Relaxed crystal structures

CsLuMnS3 (Cmcm), relaxed in r2SCAN:
{"group": "Cmcm", "cell": {"a": 3.978, "b": 15.514, "c": 10.495}, "sites": [["Cs", "4c", 0, 0.2625, 0.25], ["Lu", "4a", 0, 0, 0], ["Mn", "4c", 0, 0.5402, 0.25], ["S", "4c", 0, 0.9522, 0.25], ["S", "8f", 0, 0.3874, 0.5535]]}

CsMn4As3 (P4/mmm), relaxed in r2SCAN:
{"group": "P4/mmm", "cell": {"a": 4.234, "c": 10.617}, "sites": [["Cs", "1a", 0, 0, 0], ["Mn", "4i", 0, 0.5, 0.3534], ["As", "2h", 0.5, 0.5, 0.2248], ["As", "1b", 0, 0, 0.5]]}

CsMn2Zn2As3 (P4mm), relaxed in r2SCAN:
{"group": "P4mm", "cell": {"a": 4.195, "c": 10.69}, "sites": [["Cs", "1a", 0, 0, 0], ["As", "1b", 0.5, 0.5, 0.218], ["Mn", "2c", 0.5, 0, 0.3479], ["As", "1a", 0, 0, 0.4928], ["Zn", "2c", 0.5, 0, 0.6487], ["As", "1b", 0.5, 0.5, 0.7737]]}

CsMnSb (P4/nmm), relaxed in r2SCAN:
{"group": "P4/nmm", "origin": 1, "cell": {"a": 4.771, "c": 9.073}, "sites": [["Mn", "2a", 0, 0, 0], ["Sb", "2c", 0, 0.5, 0.1658], ["Cs", "2c", 0, 0.5, 0.6482]]}

CsMn2Be2As3 (P4mm), relaxed in r2SCAN:
{"group": "P4mm", "cell": {"a": 3.996, "c": 10.605}, "sites": [["Cs", "1a", 0, 0, 0], ["As", "1b", 0.5, 0.5, 0.2283], ["Mn", "2c", 0.5, 0, 0.3675], ["As", "1a", 0, 0, 0.5235], ["Be", "2c", 0.5, 0, 0.6564], ["As", "1b", 0.5, 0.5, 0.7649]]}

Cs2MnS2 (Ibam), relaxed in r2SCAN:
{"group": "Ibam", "cell": {"a": 7.416, "b": 13.945, "c": 6.363}, "sites": [["Mn", "4a", 0, 0, 0.25], ["S", "8j", 0.1742, 0.0938, 0], ["Cs", "8j", 0.1612, 0.3499, 0]]}

CsMn2AsS (I4mm), relaxed in r2SCAN:
{"group": "I4mm", "cell": {"a": 4.165, "c": 14.742}, "sites": [["Cs", "2a", 0, 0, 0], ["As", "2a", 0, 0, 0.6554], ["Mn", "4b", 0, 0.5, 0.2514], ["S", "2a", 0, 0, 0.3412]]}

Cs2MnSe2 (Ibam), relaxed in r2SCAN:
{"group": "Ibam", "cell": {"a": 7.639, "b": 14.469, "c": 6.652}, "sites": [["Mn", "4a", 0, 0, 0.25], ["Se", "8j", 0.1778, 0.0964, 0], ["Cs", "8j", 0.1633, 0.3519, 0]]}

CsMn4AsS3 (I4mm), relaxed in r2SCAN:
{"group": "I4mm", "cell": {"a": 4.191, "c": 23.621}, "sites": [["Cs", "2a", 0, 0, 0], ["As", "2a", 0, 0, 0.5897], ["Mn", "4b", 0, 0.5, 0.1504], ["S", "2a", 0, 0, 0.2026], ["S", "2a", 0, 0, 0.7882], ["Mn", "4b", 0, 0.5, 0.3357], ["S", "2a", 0, 0, 0.3904]]}

CsMn2AsS (Cmcm), relaxed in r2SCAN:
{"group": "Cmcm", "cell": {"a": 5.889, "b": 14.879, "c": 5.883}, "sites": [["Cs", "4c", 0, 0.7496, 0.25], ["As", "4c", 0, 0.0986, 0.25], ["S", "4c", 0, 0.4148, 0.25], ["Mn", "8e", 0.2457, 0, 0]]}
